Relaxed crystal structures

CuGaO3 (R-3), relaxed in r2SCAN+rVV10:
{"group": "R-3", "cell": {"a": 4.965, "c": 13.361}, "sites": [["Cu", "6c", 0, 0, 0.3485], ["Ga", "6c", 0, 0, 0.1433], ["O", "18f", 0.3019, -0.0019, 0.2491]]}

CuGaO3 (C2/m), relaxed in r2SCAN+rVV10:
{"group": "C2/m", "cell": {"a": 11.965, "b": 3.028, "c": 5.806, "beta": 103.63}, "sites": [["Ga", "4i", 0.0934, 0, 0.8058], ["Cu", "4i", 0.3395, 0, 0.6744], ["O", "4i", 0.176, 0, 0.1164], ["O", "4i", 0.4942, 0, 0.2459], ["O", "4i", 0.8292, 0, 0.4398]]}

LiCuO2 (C2/m), relaxed in HSE06+D3:
{"group": "C2/m", "cell": {"a": 5.568, "b": 2.667, "c": 5.48, "beta": 120.24}, "sites": [["Cu", "2a", 0, 0, 0], ["Li", "2d", 0, 0.5, 0.5], ["O", "4i", 0.3155, 0, 0.7521]]}

Cu3O4 (C2/m), relaxed in r2SCAN+rVV10:
{"group": "C2/m", "cell": {"a": 9.556, "b": 2.862, "c": 5.109, "beta": 100.1}, "sites": [["Cu", "2a", 0, 0, 0], ["Cu", "4i", 0.2378, 0, 0.7375], ["O", "4i", 0.1451, 0, 0.3638], ["O", "4i", 0.628, 0, 0.9002]]}

LiCuO2 (P3m1), relaxed in r2SCAN+rVV10:
{"group": "P3m1", "cell": {"a": 2.91, "c": 5.014}, "sites": [["Cu", "1a", 0, 0, 0], ["O", "1b", "1/3", "2/3", 0.1985], ["Li", "1b", "1/3", "2/3", 0.5676], ["O", "1c", "2/3", "1/3", 0.7725]]}

Cu2CdO4 (C2/m), relaxed in r2SCAN+rVV10:
{"group": "C2/m", "cell": {"a": 10.825, "b": 2.973, "c": 5.008, "beta": 101.01}, "sites": [["Cd", "2a", 0, 0, 0], ["Cu", "4i", 0.2427, 0, 0.7441], ["O", "4i", 0.1565, 0, 0.365], ["O", "4i", 0.6472, 0, 0.888]]}

Cu2MgO4 (C2/m), relaxed in r2SCAN:
{"group": "C2/m", "cell": {"a": 9.823, "b": 2.919, "c": 5.017, "beta": 101.56}, "sites": [["Mg", "2a", 0, 0, 0], ["Cu", "4i", 0.2397, 0, 0.7421], ["O", "4i", 0.1467, 0, 0.3595], ["O", "4i", 0.6319, 0, 0.8933]]}

Cu2MgO4 (I41/a), relaxed in r2SCAN+rVV10:
{"group": "I4_1/a", "origin": 2, "cell": {"a": 5.345, "c": 9.287}, "sites": [["Mg", "4b", 0, 0.25, 0.625], ["Cu", "8c", 0, 0, 0], ["O", "16f", 0.2979, 0.094, 0.0767]]}

Cu2MgO4 (Fd-3m), relaxed in r2SCAN+rVV10:
{"group": "Fd-3m", "origin": 2, "cell": {"a": 8.273}, "sites": [["Mg", "8a", 0.125, 0.125, 0.125], ["Cu", "16d", 0.5, 0.5, 0.5], ["O", "32e", 0.2613, 0.2613, 0.2613]]}
